Relaxed structures from a DFT study of gaseous Ru(CO)3(NH3); name: amminetricarbonylruthenium

They can include metastable forms and fragments. An ion may have rearranged or come apart. Learned potentials proposed many of the starting structures.

The neutral form of Ru(CO)3(NH3) (3 C, 3 H, 1 N, 3 O and 1 Ru atoms, singlet), relaxed in ωB97X-D3(BJ):
11
pbc="F F F"
Ru -0.076 0.098 -0.479
C 0.326 1.071 -2.001
O 0.555 1.656 -2.959
C -0.89 1.659 0.248
O -1.181 2.657 0.731
C 1.614 -0.764 -0.64
O 2.709 -1.104 -0.647
N -0.699 -1.168 1.216
H -0.545 -2.155 1.042
H -1.673 -1.04 1.465
H -0.14 -0.911 2.024

The cation of Ru(CO)3(NH3) (3 C, 3 H, 1 N, 3 O and 1 Ru atoms, charge +1, doublet), relaxed in ωB97X-D3(BJ):
11
pbc="F F F"
Ru 0.131 0.245 -0.331
C 0.671 1.346 -1.797
O 0.988 1.996 -2.663
C -1.194 1.637 0.183
O -1.934 2.44 0.45
C 1.474 -1.106 -0.906
O 2.239 -1.853 -1.253
N -0.502 -1.012 1.353
H 0.057 -1.852 1.481
H -1.464 -1.328 1.244
H -0.467 -0.513 2.239

The anion of Ru(CO)3(NH3) (3 C, 3 H, 1 N, 3 O and 1 Ru atoms, charge -1, doublet), relaxed in ωB97X-D3(BJ):
11
pbc="F F F"
Ru 0.029 0.166 -0.369
C 0.066 0.837 -2.084
O 0.178 1.337 -3.134
C -0.491 1.79 0.407
O -0.647 2.878 0.811
C 1.798 -0.447 -0.426
O 2.951 -0.637 -0.498
N -0.881 -1.324 1.146
H -0.723 -2.279 0.857
H -1.871 -1.16 1.265
H -0.41 -1.16 2.025
